Relaxed surfaces of Sr5In2Bi6 (Pbam)

Miller indices refer to the conventional cell with roughly a = 7.9 Å, b = 24.9 Å, c = 4.8 Å. A slab's termination, or an adsorbate's site, needn't be the most stable one. Unless it was free, the lattice is the bulk crystal's, which may come from another functional.

A (120) slab with O added as an adsorbate (48 Bi, 16 In, 1 O and 40 Sr atoms), relaxed in RPBE with the first 79 atoms held:
105
Lattice="9.7617 0 0 0 30.0407 0 0 0 29.0255" pbc="T T F"
Sr 0 30.004 6.988
Bi 2.434 6.21 7.295
Bi 7.327 6.21 7.295
Sr 0 13.199 7.734
Sr 4.881 13.205 7.743
Bi 2.436 15.621 7.716
Bi 7.326 15.621 7.716
Bi 0 20.107 7.784
Bi 4.881 20.155 7.772
Bi 4.881 27.167 7.956
Bi 0 26.965 8.073
Sr 0 8.47 8.278
Sr 4.881 8.466 8.267
Sr 0 23.415 8.391
Sr 4.881 23.499 8.374
Sr 4.881 4.054 8.546
Bi 2.638 1.273 8.572
Bi 7.123 1.273 8.572
Sr 0 4.069 8.612
Bi 2.439 11.009 8.933
Bi 7.322 11.009 8.933
In 2.483 28.208 9.421
In 7.279 28.208 9.421
In 2.444 20.685 9.474
In 7.318 20.685 9.474
Sr 0 17.157 9.633
Sr 4.881 17.18 9.606
In 2.432 13.965 10.224
In 7.329 13.965 10.224
In 2.44 6.217 10.276
In 7.322 6.217 10.276
Bi 2.442 23.479 10.742
Bi 7.32 23.479 10.742
Bi 2.404 3.097 11.1
Bi 7.357 3.097 11.1
Sr 0 0.476 11.388
Sr 4.881 0.473 11.351
Sr 4.881 25.964 11.409
Sr 0 10.941 11.513
Sr 4.881 10.944 11.496
Sr 0 25.929 11.473
Bi 0 7.388 11.644
Bi 4.881 7.392 11.637
Bi 4.881 14.411 11.941
Bi 2.442 18.642 11.896
Bi 7.32 18.642 11.896
Bi 0 14.394 11.97
Sr 0 21.447 12.335
Sr 4.881 21.453 12.328
Bi 2.435 28.258 12.451
Bi 7.327 28.258 12.451
Sr 4.881 4.334 13.225
Sr 0 4.365 13.3
Bi 2.446 10.482 14.075
Bi 7.316 10.482 14.075
Sr 0 17.287 14.197
Sr 4.881 17.293 14.191
Bi 2.439 20.098 14.63
Bi 7.323 20.098 14.63
Bi 0 24.329 14.584
Bi 4.881 24.346 14.556
Bi 0 1.307 14.889
Bi 4.881 1.311 14.882
Sr 0 27.796 15.029
Sr 4.881 27.799 15.013
Sr 4.881 8.223 15.137
Sr 0 12.776 15.116
Sr 4.881 12.811 15.053
Sr 0 8.226 15.174
Bi 2.477 5.602 15.426
Bi 7.285 5.602 15.426
Bi 2.439 15.261 15.784
Bi 7.323 15.261 15.784
In 2.441 2.482 16.25
In 7.32 2.482 16.25
In 2.448 24.775 16.302
In 7.313 24.775 16.302
Sr 0 21.56 16.919
Sr 4.881 21.583 16.892
In 2.439 18.057 17.05
In 7.323 18.056 17.049
In 7.363 10.446 17.123
In 2.357 10.539 17.082
Bi 2.442 27.714 17.59
Bi 7.319 27.714 17.592
Bi 1.718 7.5 17.921
Sr 0.016 4.463 17.961
Sr 4.876 4.75 18.055
Bi 7.6 7.294 18.093
Sr 4.882 15.281 18.136
Sr 4.882 0.207 18.231
Sr 9.76 15.242 18.153
Sr -0.001 0.187 18.256
Bi 4.881 11.61 18.454
Bi 9.743 11.543 18.581
Bi 4.881 18.604 18.741
Bi -0.001 18.58 18.752
Bi 2.445 23.11 18.809
Bi 7.317 23.111 18.809
Sr 0 25.521 18.784
Sr 4.88 25.529 18.798
O 5.539 6.884 18.863
Bi 2.456 2.421 19.242
Bi 7.304 2.43 19.233
Sr 4.335 8.553 19.728

A (120) slab with O added as an adsorbate (48 Bi, 16 In, 1 O and 40 Sr atoms), relaxed in RPBE with the first 79 atoms held:
105
Lattice="9.7617 0 0 0 30.0407 0 0 0 29.0255" pbc="T T F"
Sr 0 30.004 6.988
Bi 2.434 6.21 7.295
Bi 7.327 6.21 7.295
Sr 0 13.199 7.734
Sr 4.881 13.205 7.743
Bi 2.436 15.621 7.716
Bi 7.326 15.621 7.716
Bi 0 20.107 7.784
Bi 4.881 20.155 7.772
Bi 4.881 27.167 7.956
Bi 0 26.965 8.073
Sr 0 8.47 8.278
Sr 4.881 8.466 8.267
Sr 0 23.415 8.391
Sr 4.881 23.499 8.374
Sr 4.881 4.054 8.546
Bi 2.638 1.273 8.572
Bi 7.123 1.273 8.572
Sr 0 4.069 8.612
Bi 2.439 11.009 8.933
Bi 7.322 11.009 8.933
In 2.483 28.208 9.421
In 7.279 28.208 9.421
In 2.444 20.685 9.474
In 7.318 20.685 9.474
Sr 0 17.157 9.633
Sr 4.881 17.18 9.606
In 2.432 13.965 10.224
In 7.329 13.965 10.224
In 2.44 6.217 10.276
In 7.322 6.217 10.276
Bi 2.442 23.479 10.742
Bi 7.32 23.479 10.742
Bi 2.404 3.097 11.1
Bi 7.357 3.097 11.1
Sr 0 0.476 11.388
Sr 4.881 0.473 11.351
Sr 4.881 25.964 11.409
Sr 0 10.941 11.513
Sr 4.881 10.944 11.496
Sr 0 25.929 11.473
Bi 0 7.388 11.644
Bi 4.881 7.392 11.637
Bi 4.881 14.411 11.941
Bi 2.442 18.642 11.896
Bi 7.32 18.642 11.896
Bi 0 14.394 11.97
Sr 0 21.447 12.335
Sr 4.881 21.453 12.328
Bi 2.435 28.258 12.451
Bi 7.327 28.258 12.451
Sr 4.881 4.334 13.225
Sr 0 4.365 13.3
Bi 2.446 10.482 14.075
Bi 7.316 10.482 14.075
Sr 0 17.287 14.197
Sr 4.881 17.293 14.191
Bi 2.439 20.098 14.63
Bi 7.323 20.098 14.63
Bi 0 24.329 14.584
Bi 4.881 24.346 14.556
Bi 0 1.307 14.889
Bi 4.881 1.311 14.882
Sr 0 27.796 15.029
Sr 4.881 27.799 15.013
Sr 4.881 8.223 15.137
Sr 0 12.776 15.116
Sr 4.881 12.811 15.053
Sr 0 8.226 15.174
Bi 2.477 5.602 15.426
Bi 7.285 5.602 15.426
Bi 2.439 15.261 15.784
Bi 7.323 15.261 15.784
In 2.441 2.482 16.25
In 7.32 2.482 16.25
In 2.448 24.775 16.302
In 7.313 24.775 16.302
Sr 0 21.56 16.919
Sr 4.881 21.583 16.892
In 2.439 18.059 17.046
In 7.323 18.059 17.046
In 2.337 10.592 17.092
In 7.424 10.592 17.092
O 4.881 7.322 17.583
Bi 2.441 27.722 17.593
Bi 7.32 27.722 17.593
Sr 4.881 4.946 17.779
Sr 0 4.441 17.964
Bi 1.761 7.481 17.969
Bi 8.001 7.481 17.969
Sr 4.881 15.3 18.136
Sr 4.881 0.224 18.231
Sr 0 15.265 18.152
Sr 0 0.212 18.261
Bi 4.881 11.697 18.427
Bi 0 11.649 18.607
Bi 0 18.597 18.75
Bi 4.881 18.617 18.738
Bi 2.445 23.115 18.811
Bi 7.316 23.115 18.811
Sr 0 25.528 18.782
Sr 4.881 25.537 18.798
Bi 2.503 2.48 19.231
Bi 7.259 2.48 19.231
Sr 4.881 8.559 19.386

A (120) slab (48 Bi, 16 In and 40 Sr atoms), relaxed in RPBE with the first 79 atoms held:
104
Lattice="9.7617 0 0 0 30.0407 0 0 0 29.0255" pbc="T T F"
Sr 0 30.004 6.988
Bi 2.434 6.21 7.295
Bi 7.327 6.21 7.295
Sr 0 13.199 7.734
Sr 4.881 13.205 7.743
Bi 2.436 15.621 7.716
Bi 7.326 15.621 7.716
Bi 0 20.107 7.784
Bi 4.881 20.155 7.772
Bi 4.881 27.167 7.956
Bi 0 26.965 8.073
Sr 0 8.47 8.278
Sr 4.881 8.466 8.267
Sr 0 23.415 8.391
Sr 4.881 23.499 8.374
Sr 4.881 4.054 8.546
Bi 2.638 1.273 8.572
Bi 7.123 1.273 8.572
Sr 0 4.069 8.612
Bi 2.439 11.009 8.933
Bi 7.322 11.009 8.933
In 2.483 28.208 9.421
In 7.279 28.208 9.421
In 2.444 20.685 9.474
In 7.318 20.685 9.474
Sr 0 17.157 9.633
Sr 4.881 17.18 9.606
In 2.432 13.965 10.224
In 7.329 13.965 10.224
In 2.44 6.217 10.276
In 7.322 6.217 10.276
Bi 2.442 23.479 10.742
Bi 7.32 23.479 10.742
Bi 2.404 3.097 11.1
Bi 7.357 3.097 11.1
Sr 0 0.476 11.388
Sr 4.881 0.473 11.351
Sr 4.881 25.964 11.409
Sr 0 10.941 11.513
Sr 4.881 10.944 11.496
Sr 0 25.929 11.473
Bi 0 7.388 11.644
Bi 4.881 7.392 11.637
Bi 4.881 14.411 11.941
Bi 2.442 18.642 11.896
Bi 7.32 18.642 11.896
Bi 0 14.394 11.97
Sr 0 21.447 12.335
Sr 4.881 21.453 12.328
Bi 2.435 28.258 12.451
Bi 7.327 28.258 12.451
Sr 4.881 4.334 13.225
Sr 0 4.365 13.3
Bi 2.446 10.482 14.075
Bi 7.316 10.482 14.075
Sr 0 17.287 14.197
Sr 4.881 17.293 14.191
Bi 2.439 20.098 14.63
Bi 7.323 20.098 14.63
Bi 0 24.329 14.584
Bi 4.881 24.346 14.556
Bi 0 1.307 14.889
Bi 4.881 1.311 14.882
Sr 0 27.796 15.029
Sr 4.881 27.799 15.013
Sr 4.881 8.223 15.137
Sr 0 12.776 15.116
Sr 4.881 12.811 15.053
Sr 0 8.226 15.174
Bi 2.477 5.602 15.426
Bi 7.285 5.602 15.426
Bi 2.439 15.261 15.784
Bi 7.323 15.261 15.784
In 2.441 2.482 16.25
In 7.32 2.482 16.25
In 2.448 24.775 16.302
In 7.313 24.775 16.302
Sr 0 21.56 16.919
Sr 4.881 21.583 16.892
In 2.437 18.059 17.047
In 7.324 18.059 17.047
In 2.398 10.534 17.103
In 7.362 10.53 17.105
Bi 2.442 27.732 17.594
Bi 7.32 27.732 17.593
Sr 4.881 4.636 17.919
Sr 0 4.648 17.98
Bi 2.237 7.431 17.953
Bi 7.508 7.422 17.956
Sr 4.881 15.327 18.132
Sr 4.881 0.229 18.246
Sr 0 15.238 18.151
Sr -0.001 0.232 18.255
Bi 4.879 11.775 18.452
Bi -0.001 11.567 18.573
Bi 4.881 18.632 18.739
Bi 0 18.583 18.751
Bi 2.444 23.119 18.812
Bi 7.317 23.118 18.812
Sr -0.001 25.533 18.779
Sr 4.881 25.538 18.792
Bi 2.447 2.488 19.232
Bi 7.315 2.49 19.232
Sr 4.876 8.74 19.541
